Relaxed structures from a DFT study of these cases:
- an O vacancy with 2 N in place of 2 O beside it near the interface of amorphous Al2O3 on amorphous InGa3Zn2O8
- an O vacancy near the interface of amorphous Al2O3 on amorphous InGa3Zn2O8

They can include metastable forms and reference structures, such as a clean host or a free molecule. Learned potentials proposed many of the starting structures, and made any amorphous part.

A periodic cell (Al52Ga30In10N2O155Zn20, charge +4), relaxed in r2SCAN:
269
Lattice="11 0 0 0 11 0 0 0 25.3497" pbc="T T T"
Ga 8.337 3.808 0.24
O 7.867 9.393 0.238
O 0.278 9.884 0.283
In 2.515 3.895 0.465
Zn 3.61 0.678 0.714
O 5.586 7.158 0.696
Zn 7.561 0.335 0.761
Ga 5.544 5.214 1.009
Ga 3.416 7.313 1.039
Ga 9.581 9.088 0.95
O 5.819 3.204 1.233
O 3.682 5.447 1.217
O 1.506 7.718 1.229
In 10.98 6.179 1.328
O 8.911 5.306 1.391
O 9 2.752 1.633
O 3.007 2.293 1.707
Zn 10.951 2.83 1.742
O 0.383 0.951 1.772
O 3.298 10.101 1.752
Zn 1.444 9.712 1.9
O 6.266 0.393 2.226
O 8.979 10.544 2.155
O 0.758 4.442 2.38
O 9.833 7.776 2.357
Ga 6.036 2.133 2.673
O 6.002 5.522 2.846
O 3.92 7.812 2.805
Zn 8.286 6.473 2.902
O 7.203 8.036 3.057
Ga 10.289 0.366 3.163
Zn 8.644 3.833 3.161
Ga 5.598 7.295 3.382
Ga 2.824 2.037 3.488
Ga 3.856 9.876 3.471
In 7.267 10.034 3.485
O 0.374 9.817 3.601
O 4.646 2.582 3.912
O 7.327 2.574 3.918
O 0.926 6.715 3.865
Zn 4.751 4.615 3.955
Ga 10.701 8.08 3.98
Ga 1.246 4.827 4.119
O 2.892 0.37 4.154
O 10.034 1.834 4.274
Zn 2.758 7.158 4.334
O 8.69 5.253 4.405
O 5.412 9.768 4.429
O 1.758 2.977 4.619
O 3.093 5.247 4.774
O 8.609 10.72 4.941
O 2.947 8.918 5.057
Zn 1.603 10.36 5.087
Ga 8.309 1.583 5.171
O 5.17 7.229 5.211
Ga 5.406 2.494 5.64
O 9.989 8.01 5.645
O 5.854 4.293 5.698
Zn 10.735 2.882 5.794
O 0.475 4.721 5.857
Ga 4.62 8.861 5.999
O 6.624 1.213 6.103
In 7.781 4.902 6.337
O 8.786 2.858 6.507
Zn 4.787 5.893 6.465
In 2.412 3.924 6.576
Zn 10.622 6.314 6.611
In 9.014 9.565 6.665
O 0.585 10.383 6.663
O 3.976 2.46 6.812
O 4.471 10.446 7.017
O 6.984 9.171 7.171
Ga 6.255 10.844 7.329
O 0.944 2.473 7.398
O 1.233 7.094 7.395
Zn 1.643 0.662 7.598
O 9.115 5.754 7.636
O 6.264 6.079 7.734
Ga 0.818 8.818 7.672
O 3.63 5.141 7.848
O 4.198 8.026 7.829
O 8.761 0.221 8.063
In 7.983 2.156 8.438
O 10.093 8.906 8.408
Ga 4.417 1.904 8.51
Zn 2.759 6.815 8.539
O 6.073 1.121 8.715
Ga 3.823 9.775 8.711
O 7.025 3.947 8.784
In 6.182 7.87 8.832
O 3.092 0.719 8.897
O 2.003 9.421 8.908
Ga 5.38 4.824 8.98
Ga 0.254 2.688 9.11
Zn 8.68 5.027 9.393
O 9.568 3.192 9.562
O 0.153 0.892 9.687
O 4.418 3.284 9.73
O 5.413 9.66 9.692
O 1.439 3.922 9.8
Ga 9.539 10.934 9.752
Ga 9.563 7.986 9.87
O 7.795 7.634 10.094
O 5.135 6.187 10.24
Zn 1.753 10.972 10.265
O 10.034 6.308 10.44
Zn 6.291 0.157 10.577
O 8.166 0.962 10.58
O 2.226 6.887 10.625
Ga 2.906 3.237 10.751
O 9.982 9.532 10.958
In 0.691 5.361 11.176
O 2.943 9.851 11.256
O 2.28 1.668 11.445
Ga 3.853 6.209 11.491
O 8.055 4.563 11.601
In 9.085 2.59 11.674
Zn 8.155 6.548 11.693
Ga 2.219 8.363 11.887
O 5.249 0.923 12.026
O 3.019 4.615 12.002
O 10.871 3.556 12.288
Zn 3.561 0.207 12.466
Ga 0.981 1.546 12.795
O 3.613 7.471 12.84
Ga 10.021 9.278 12.816
O 10.181 1.049 12.873
O 8.721 7.968 12.992
O 0.73 8.416 13.014
Al 7.141 4.329 13.089
O 6.705 6.437 13.127
O 5.489 3.685 13.158
O 0.632 5.775 13.242
Ga 6.049 1.907 13.296
O 7.794 2.587 13.397
O 1.875 0.055 13.496
Zn 3.707 4.024 13.738
O 6.71 10.115 13.791
O 1.706 2.809 13.931
Al 0.522 4.146 13.858
Ga 7.097 8.358 13.868
N 7.382 5.714 14.332
Al 0.734 7.153 14.297
O 9.819 10.021 14.502
Ga 9.544 0.859 14.662
Al 3.81 7.527 14.657
O 4.166 5.703 14.935
O 3.421 9.315 15.04
O 5.541 1.445 15.057
O 5.698 7.665 15.074
Al 2.051 10.489 15.13
O 2.158 6.928 15.245
Al 6.504 10.931 15.309
Al 8.76 6.568 15.428
O 10.369 7.346 15.361
Al 5.84 5.792 15.54
O 10.592 2.038 15.669
O 3.313 3.49 15.653
N 0.732 4.345 15.723
Al 1.636 2.567 15.805
O 8.155 8.258 15.826
O 8.115 0.46 15.874
Al 2.538 5.244 15.88
O 2.365 0.972 16.041
Al 10.031 9.011 16.017
O 0.766 9.677 16.068
Al 4.847 2.727 16.166
O 5.954 4.107 16.295
O 8.984 5.082 16.342
Al 10.021 3.596 16.481
O 5.793 9.861 16.493
Al 6.523 8.192 16.727
Al 4.132 9.376 16.679
O 8.289 2.86 16.982
O 6.791 6.347 17.051
O 4.248 7.705 17.141
Al 7.473 4.413 17.192
Al 8.104 1.229 17.495
O 2.664 5.371 17.625
O 3.021 10.216 17.642
O 4.452 1.971 17.665
O 1.645 2.592 17.782
Al 1.287 9.647 17.781
Al 2.822 1.042 17.925
O 10.246 9.105 18.036
Al 3.018 7.029 18.197
O 6.676 0.618 18.32
O 10.428 3.486 18.262
O 1.517 7.975 18.253
Al 1.35 4.356 18.394
O 6.986 8.508 18.409
O 9.518 0.801 18.47
O 1.039 0.223 18.607
Al 0.062 1.813 18.62
O 0.21 5.707 18.579
Al 7.378 6.772 18.848
O 7.74 4.801 18.91
Al 10.874 7.424 18.929
O 9.132 6.847 19.042
Al 9.584 5.032 19.107
Al 5.279 1.577 19.217
Al 6.518 10.053 19.329
Al 9.571 10.225 19.341
O 3.543 0.948 19.664
O 4.899 9.337 19.714
O 3.583 6.797 19.828
O 6.09 6.396 20.031
O 6.104 2.946 20.139
O 1.991 4.26 20.113
O 8.07 10.037 20.224
O 0.6 1.895 20.308
Al 1.121 0.13 20.505
O 5.847 0.481 20.619
Al 6.181 4.702 20.602
O 2.262 9.738 20.604
O 0.316 7.455 20.668
Al 5.037 7.791 20.662
Al 3.942 10.499 20.693
O 9.905 4.669 20.777
O 10.575 10.278 20.76
Al 3.044 5.506 20.869
Al 1.421 3.037 21.308
O 4.463 4.605 21.44
Al 6.676 1.828 21.508
Al 0.158 5.813 21.637
Al 1.861 8.168 21.567
O 6.403 8.487 21.656
O 3.723 8.179 21.921
Al 7.722 9.557 21.908
O 8.35 2.349 22.019
O 1.911 6.282 21.966
O 7.273 4.893 22.055
Al 8.936 4.195 22.214
O 1.125 0.366 22.296
O 2.796 2.424 22.281
O 0.58 4.026 22.467
O 4.043 10.927 22.502
Al 10.734 10.164 22.613
Al 4.218 3.38 22.712
O 9.206 9.057 22.739
O 9.867 6.055 22.81
O 7.204 0.085 22.863
O 5.719 2.46 22.869
Al 2.594 0.797 23.073
O 0.91 8.799 23.055
O 5.096 6.389 23.434
Al 8.535 1.319 23.484
Al 6.683 5.773 23.492
Al 4.296 7.917 23.539
Al 9.33 7.487 23.594
Al 5.483 10.812 23.57
O 10.05 0.472 23.883
O 9.341 3.802 23.989
Al 0.105 3.978 24.132
O 7.67 7.113 24.104
O 5.478 9.141 24.162
O 4.113 3.497 24.464
O 2.176 0.547 24.728
O 2.958 7.997 24.673
Al 5.758 2.605 24.8
Al 1.126 8.365 24.815
O 5.192 0.873 24.941
O 7.604 1.925 24.888
O 6.71 4.579 24.853
O 10.329 7.676 25.049
O 0.574 2.595 25.122
O 0.961 5.184 25.07
Al 6.663 8.208 25.113
Al 0.461 0.743 25.247

A periodic cell (Al52Ga30In10N2O155Zn20, charge +4), relaxed in r2SCAN:
269
Lattice="11 0 0 0 11 0 0 0 25.3497" pbc="T T T"
Ga 8.369 3.855 0.231
O 7.893 9.393 0.241
O 0.309 9.909 0.296
In 2.529 3.901 0.451
Zn 7.597 0.344 0.742
Zn 3.642 0.679 0.722
O 5.595 7.153 0.664
Ga 9.611 9.102 0.946
Ga 5.552 5.204 0.985
Ga 3.438 7.317 1.035
O 5.827 3.203 1.228
O 3.695 5.45 1.22
O 8.955 5.414 1.202
O 1.536 7.734 1.232
In 0.005 6.194 1.283
O 9.021 2.804 1.62
O 3.023 2.296 1.692
Zn 10.965 2.861 1.729
O 0.403 0.984 1.795
O 3.327 10.102 1.756
Zn 1.47 9.726 1.915
O 9.013 10.565 2.147
O 6.282 0.36 2.192
O 0.796 4.467 2.349
O 9.869 7.789 2.339
Ga 6.051 2.1 2.645
O 6.029 5.516 2.814
Zn 8.312 6.42 2.778
O 3.965 7.814 2.799
O 7.246 8.012 3.002
Ga 10.311 0.382 3.182
Zn 8.695 3.704 3.25
Ga 5.644 7.283 3.365
Ga 2.837 2.023 3.467
Ga 3.896 9.874 3.473
In 7.31 10.014 3.453
O 0.403 9.833 3.612
O 7.305 2.486 3.941
O 4.657 2.552 3.879
Zn 4.773 4.573 3.892
O 0.968 6.723 3.867
Ga 10.73 8.082 3.954
O 2.914 0.362 4.149
Ga 1.279 4.836 4.091
O 10.021 1.862 4.295
O 8.728 5.253 4.31
Zn 2.79 7.167 4.316
O 5.463 9.756 4.415
O 1.786 2.991 4.586
O 3.151 5.257 4.761
O 8.653 10.692 4.926
O 3.003 8.916 5.054
Zn 1.648 10.355 5.113
Ga 8.307 1.536 5.21
O 5.263 7.231 5.202
Ga 5.448 2.453 5.596
O 5.868 4.264 5.635
O 10.03 7.987 5.616
Zn 10.686 2.927 5.837
O 0.502 4.719 5.823
Ga 4.677 8.858 5.997
O 6.648 1.176 6.132
In 7.787 4.949 6.185
Zn 4.75 5.868 6.374
O 8.747 2.881 6.51
In 2.419 3.875 6.545
Zn 10.713 6.334 6.577
In 9.079 9.543 6.654
O 0.604 10.316 6.67
O 4.004 2.441 6.76
O 4.551 10.436 7.022
O 7.05 9.131 7.201
O 0.91 2.513 7.422
O 1.343 7.03 7.413
Ga 6.337 10.815 7.388
O 9.147 5.752 7.487
O 6.267 6.01 7.625
Zn 1.472 0.66 7.697
Ga 0.905 8.754 7.682
O 3.646 5.108 7.766
O 4.229 8.013 7.781
O 8.756 0.217 8.036
O 10.153 8.798 8.34
Ga 4.387 1.866 8.458
In 7.967 2.205 8.463
O 6.062 1.136 8.717
Zn 2.852 6.764 8.676
Ga 3.85 9.756 8.681
In 6.189 7.811 8.796
O 3.071 0.682 8.855
Ga 5.323 4.803 8.902
O 2.044 9.372 8.948
O 7.006 3.991 8.95
Ga 0.244 2.761 9.162
Zn 8.612 5.166 9.233
O 0.175 0.883 9.586
O 9.548 3.289 9.565
O 4.409 3.264 9.668
O 5.452 9.634 9.689
O 1.483 3.944 9.831
Ga 9.569 7.896 9.771
Ga 9.512 10.985 9.753
O 7.873 7.186 9.878
O 4.878 6.274 9.985
Zn 1.793 0.001 10.284
O 8.13 1.042 10.484
O 10.155 6.295 10.501
Zn 6.237 0.217 10.58
O 2.238 6.858 10.698
Ga 2.962 3.27 10.769
O 9.755 9.47 10.858
In 0.801 5.317 11.318
O 2.89 9.845 11.32
O 2.328 1.692 11.449
In 9.034 2.632 11.672
Ga 4.122 6.32 11.657
Zn 8.514 6.391 11.698
O 8.018 4.543 11.93
Ga 2.136 8.334 11.879
O 5.18 0.999 12.006
O 3.161 4.669 12.014
O 10.935 3.406 12.221
Zn 3.543 0.201 12.513
O 5.982 6.536 12.505
O 10.233 0.921 12.577
Ga 0.957 1.566 12.735
Ga 9.846 9.22 12.704
O 3.489 7.536 12.937
O 8.457 7.909 12.881
O 0.546 8.281 12.91
Al 6.717 4.962 13.005
Ga 6.055 1.929 13.286
O 7.86 1.892 13.306
O 5.539 3.702 13.287
O 0.324 5.559 13.374
O 1.846 0.077 13.513
Ga 6.678 8.173 13.469
Zn 3.65 3.977 13.747
O 6.5 9.961 13.703
O 1.677 2.794 13.994
Al 0.216 3.87 13.996
Al 0.578 7.042 14.232
Ga 9.198 0.983 14.259
O 9.659 10.093 14.296
N 7.296 5.777 14.589
Al 3.663 7.531 14.744
O 10.084 2.599 14.92
O 5.534 1.419 15.047
O 4.097 5.729 15.012
O 5.723 7.637 15.062
O 3.293 9.315 15.088
Al 1.927 10.498 15.145
O 2.004 6.883 15.2
Al 6.463 10.85 15.209
O 10.239 7.4 15.266
Al 8.647 6.668 15.604
O 3.398 3.472 15.661
Al 5.733 5.826 15.733
O 8.071 0.388 15.825
Al 9.887 9.114 15.786
Al 1.823 2.63 15.869
N 0.773 4.259 15.865
Al 2.47 5.258 15.884
O 8.214 8.375 16.042
O 2.242 0.955 16.089
O 0.572 9.76 16.082
Al 4.897 2.677 16.198
Al 9.944 3.611 16.432
O 5.901 4.129 16.444
O 8.941 5.121 16.424
O 5.717 9.861 16.46
Al 6.566 8.29 16.746
Al 4.056 9.389 16.696
O 8.25 2.824 16.978
O 4.15 7.675 17.031
O 6.766 6.436 17.135
Al 7.452 4.367 17.266
Al 8.069 1.163 17.441
O 2.655 5.37 17.626
O 4.412 1.903 17.666
O 2.918 10.183 17.665
O 1.651 2.579 17.838
Al 1.135 9.633 17.818
Al 2.759 0.997 17.987
O 10.385 3.462 18.222
Al 2.981 7.03 18.187
O 1.49 7.95 18.222
O 6.654 0.607 18.329
O 10.323 9.121 18.284
O 9.502 0.8 18.444
Al 1.324 4.358 18.363
O 6.939 8.567 18.462
O 0.182 5.702 18.603
O 1.013 0.245 18.661
Al 0.034 1.826 18.677
Al 7.351 6.84 18.883
O 7.7 4.779 18.971
O 9.102 6.835 19.047
Al 10.851 7.442 18.962
Al 9.56 5.034 19.122
Al 5.251 1.561 19.227
Al 6.497 10.087 19.396
Al 9.569 10.268 19.42
O 3.513 0.937 19.703
O 4.861 9.352 19.721
O 3.591 6.816 19.804
O 6.082 2.935 20.133
O 1.993 4.275 20.096
O 6.088 6.42 20.061
O 8.059 10.075 20.271
O 0.576 1.926 20.354
Al 1.106 0.157 20.555
O 5.836 0.48 20.632
Al 6.216 4.702 20.565
O 2.219 9.737 20.629
O 0.3 7.446 20.7
Al 5.026 7.807 20.663
Al 3.9 10.482 20.722
O 9.907 4.661 20.782
Al 3.057 5.515 20.841
O 10.538 10.373 20.854
Al 1.453 3.06 21.308
O 4.478 4.623 21.422
Al 6.676 1.828 21.503
Al 1.847 8.176 21.587
O 6.394 8.529 21.649
Al 0.172 5.798 21.651
O 1.93 6.295 21.95
O 3.721 8.196 21.922
Al 7.732 9.575 21.945
O 8.353 2.346 21.997
O 7.283 4.893 22.042
Al 8.933 4.174 22.205
O 1.15 0.394 22.34
O 2.822 2.446 22.285
O 0.615 4.051 22.461
O 4.045 10.928 22.518
Al 4.243 3.408 22.705
Al 10.739 10.197 22.665
O 9.886 6.044 22.831
O 9.215 9.065 22.768
O 7.214 0.104 22.879
O 5.732 2.473 22.864
Al 2.621 0.829 23.101
O 0.921 8.821 23.07
O 5.109 6.408 23.416
Al 8.554 1.358 23.491
Al 6.696 5.779 23.476
Al 4.313 7.938 23.538
Al 9.352 7.488 23.601
Al 5.496 10.827 23.572
O 10.057 0.494 23.916
O 9.359 3.753 23.959
Al 0.12 3.99 24.119
O 7.68 7.122 24.084
O 5.503 9.154 24.161
O 4.138 3.526 24.458
O 2.979 8.013 24.673
O 2.2 0.567 24.752
Al 5.782 2.619 24.793
O 6.717 4.579 24.833
Al 1.153 8.392 24.823
O 5.197 0.892 24.932
O 7.611 1.939 24.89
O 0.993 5.198 25.038
O 10.364 7.707 25.038
O 0.601 2.615 25.119
Al 6.688 8.215 25.108
Al 0.486 0.767 25.27

A periodic cell (Al52Ga30In10N2O155Zn20), relaxed in r2SCAN:
269
Lattice="11 0 0 0 11 0 0 0 25.3497" pbc="T T T"
Ga 8.367 3.906 0.244
O 7.87 9.377 0.235
O 0.288 9.914 0.292
In 2.52 3.905 0.43
Zn 7.569 0.331 0.722
Zn 3.625 0.683 0.7
O 5.631 7.194 0.767
Ga 9.589 9.094 0.934
Ga 5.548 5.234 0.96
Ga 3.429 7.338 1.013
O 5.804 3.193 1.215
O 3.689 5.469 1.165
O 8.945 5.463 1.177
O 1.512 7.731 1.206
In 10.976 6.196 1.26
O 8.973 2.822 1.631
O 2.999 2.301 1.678
Zn 10.918 2.876 1.7
O 3.295 10.105 1.731
O 0.364 0.997 1.771
Zn 1.445 9.712 1.907
O 8.98 10.558 2.142
O 6.269 0.351 2.183
O 0.777 4.468 2.329
O 9.856 7.797 2.332
Ga 6.033 2.094 2.627
O 6.005 5.498 2.806
Zn 8.299 6.396 2.796
O 3.917 7.819 2.783
O 7.256 7.99 3.135
Ga 10.285 0.383 3.158
Zn 8.679 3.674 3.296
Ga 5.612 7.28 3.311
Ga 2.812 2.016 3.455
Ga 3.841 9.863 3.454
In 7.278 10.008 3.47
O 0.369 9.833 3.595
O 4.637 2.539 3.867
Zn 4.761 4.573 3.899
O 0.946 6.724 3.871
O 7.263 2.448 3.961
Ga 10.703 8.075 3.96
O 2.852 0.349 4.125
Ga 1.252 4.821 4.077
O 9.994 1.856 4.28
O 8.705 5.229 4.339
Zn 2.79 7.141 4.338
O 5.409 9.78 4.397
O 1.737 2.947 4.574
O 3.095 5.206 4.681
O 8.64 10.68 4.934
O 2.936 8.926 5.036
O 5.122 7.224 5.144
Zn 1.588 10.36 5.121
Ga 8.301 1.517 5.222
Ga 5.481 2.452 5.565
O 5.883 4.264 5.624
O 9.998 7.983 5.621
Zn 10.695 2.908 5.845
O 0.504 4.698 5.819
Ga 4.614 8.86 5.967
O 6.646 1.158 6.141
In 7.783 4.981 6.249
Zn 4.772 5.86 6.391
O 8.762 2.848 6.515
In 2.43 3.859 6.51
Zn 10.709 6.318 6.583
O 4.032 2.44 6.729
In 9.08 9.554 6.683
O 0.496 10.3 6.651
O 4.512 10.456 6.981
O 7.039 9.155 7.176
O 0.943 2.458 7.43
O 1.339 7.046 7.392
Ga 6.287 10.811 7.397
O 9.181 5.712 7.523
O 6.273 6.032 7.635
Zn 1.468 0.566 7.74
O 3.615 5.089 7.746
Ga 0.831 8.729 7.701
O 4.173 8.052 7.775
O 8.785 0.225 8.102
Ga 4.41 1.921 8.446
O 10.098 8.778 8.402
In 8.001 2.211 8.478
O 6.088 1.168 8.711
Zn 2.848 6.718 8.678
Ga 3.819 9.795 8.653
In 6.132 7.827 8.763
O 1.976 9.561 8.827
O 3.111 0.74 8.87
Ga 5.382 4.834 8.916
O 7.066 3.992 8.972
Ga 0.317 2.728 9.171
Zn 8.693 5.133 9.284
O 9.616 3.233 9.57
O 5.454 9.707 9.6
O 0.199 0.878 9.668
O 4.441 3.295 9.66
Ga 9.537 10.973 9.806
O 1.505 3.928 9.905
O 7.75 7.356 9.941
Ga 9.48 7.912 9.872
O 4.829 6.296 9.963
Zn 1.859 0.044 10.323
O 9.969 6.242 10.443
Zn 6.274 0.223 10.545
O 2.016 6.959 10.53
O 8.166 1.03 10.589
Ga 3.031 3.327 10.83
O 9.804 9.489 10.929
In 0.692 5.435 11.184
O 2.954 9.79 11.248
O 2.374 1.705 11.462
In 9.115 2.661 11.679
Zn 7.859 6.382 11.716
Ga 4.439 6.341 11.773
Ga 2.174 8.272 11.83
O 7.964 4.448 11.926
O 5.269 0.926 12.044
O 3.449 4.696 12.005
O 10.779 3.751 12.314
O 6.071 6.926 12.4
Zn 3.635 0.08 12.504
O 10.274 1.116 12.75
Ga 1.076 1.464 12.814
Ga 9.863 9.129 12.778
O 3.485 7.498 12.935
O 8.486 7.905 12.901
O 0.624 8.358 12.943
O 0.97 5.731 13.247
Ga 6.103 1.776 13.396
O 5.673 3.568 13.484
Al 7.35 4.165 13.542
Ga 6.746 8.259 13.541
O 1.944 10.982 13.51
O 7.951 2.27 13.595
Zn 3.827 4.07 13.778
O 6.586 10.068 13.805
O 1.699 2.794 13.886
Al 0.546 4.147 13.866
Al 0.783 7.125 14.258
O 9.708 10.084 14.345
Ga 9.381 0.998 14.507
N 7.583 5.453 14.748
Al 3.786 7.527 14.773
O 4.189 5.714 14.98
O 5.522 1.368 15.143
O 5.768 7.631 15.075
O 3.424 9.33 15.097
O 10.34 7.328 15.204
Al 2.031 10.47 15.179
O 2.133 6.951 15.329
Al 6.493 10.857 15.354
O 10.491 2.09 15.577
O 3.298 3.477 15.633
Al 5.913 5.766 15.562
Al 8.788 6.502 15.648
N 0.723 4.348 15.725
Al 1.593 2.596 15.77
Al 9.952 9.023 15.799
O 8.097 0.417 15.891
Al 2.494 5.236 15.892
O 2.273 0.985 16.035
O 8.303 8.255 16.052
O 0.654 9.685 16.05
Al 4.823 2.723 16.2
Al 10.042 3.643 16.511
O 5.853 4.119 16.495
O 5.781 9.815 16.546
Al 6.625 8.21 16.733
Al 4.113 9.363 16.754
O 8.277 2.921 16.934
O 9.163 5.231 16.893
O 6.773 6.391 17.146
O 4.168 7.667 17.079
Al 7.457 4.48 17.223
Al 8.095 1.27 17.465
O 2.646 5.343 17.636
O 2.924 10.215 17.61
O 4.389 1.921 17.667
O 1.628 2.597 17.784
Al 1.161 9.632 17.799
Al 2.753 1.037 17.925
Al 2.972 7.009 18.182
O 10.325 9.145 18.234
O 6.668 0.659 18.321
O 10.45 3.487 18.29
O 1.504 7.973 18.254
Al 1.322 4.367 18.419
O 9.498 0.853 18.476
O 6.966 8.553 18.455
O 1.015 0.246 18.621
Al 0.057 1.833 18.636
O 0.239 5.745 18.687
Al 7.359 6.838 18.904
O 7.634 4.798 19.011
Al 9.559 5.09 19.001
Al 10.856 7.469 19.004
O 9.101 6.886 19.108
Al 5.241 1.574 19.213
Al 6.497 10.084 19.357
Al 9.569 10.291 19.387
O 3.494 0.946 19.683
O 4.845 9.37 19.657
O 3.574 6.815 19.808
O 6.074 2.928 20.133
O 2.034 4.245 20.111
O 6.078 6.452 20.076
O 8.061 10.107 20.239
O 0.606 1.918 20.32
Al 1.117 0.164 20.523
Al 6.27 4.714 20.498
O 5.82 0.481 20.617
Al 5.027 7.843 20.645
O 2.22 9.751 20.614
O 9.876 4.713 20.719
O 0.285 7.528 20.727
Al 3.903 10.488 20.689
O 10.54 10.391 20.822
Al 3.065 5.518 20.859
Al 1.445 3.053 21.302
O 4.494 4.623 21.412
Al 6.671 1.831 21.487
Al 0.144 5.849 21.568
Al 1.839 8.165 21.562
O 6.363 8.575 21.64
O 3.707 8.208 21.903
Al 7.714 9.576 21.901
O 8.351 2.352 21.984
O 7.284 4.894 22.03
O 1.909 6.265 21.953
Al 8.958 4.214 22.169
O 1.14 0.406 22.319
O 2.815 2.456 22.292
O 0.537 4.008 22.427
O 4.037 10.936 22.5
Al 10.734 10.197 22.626
Al 4.251 3.417 22.685
O 9.202 9.07 22.737
O 9.887 6.043 22.809
O 7.207 0.105 22.863
O 5.733 2.471 22.859
Al 2.612 0.831 23.081
O 0.923 8.844 23.063
Al 6.664 5.776 23.45
Al 8.54 1.365 23.475
O 5.088 6.393 23.479
Al 4.304 7.918 23.506
Al 5.488 10.805 23.549
Al 9.333 7.487 23.568
O 10.046 0.494 23.896
O 9.331 3.772 23.959
Al 0.094 3.997 24.093
O 7.665 7.116 24.061
O 5.47 9.148 24.175
O 4.129 3.508 24.445
O 2.178 0.574 24.733
O 2.969 8.024 24.656
Al 5.779 2.608 24.781
O 6.707 4.583 24.832
Al 1.139 8.4 24.802
O 5.189 0.877 24.914
O 7.599 1.922 24.881
O 0.979 5.192 25.019
O 10.347 7.719 25.01
O 0.572 2.619 25.101
Al 6.662 8.195 25.09
Al 0.464 0.771 25.248
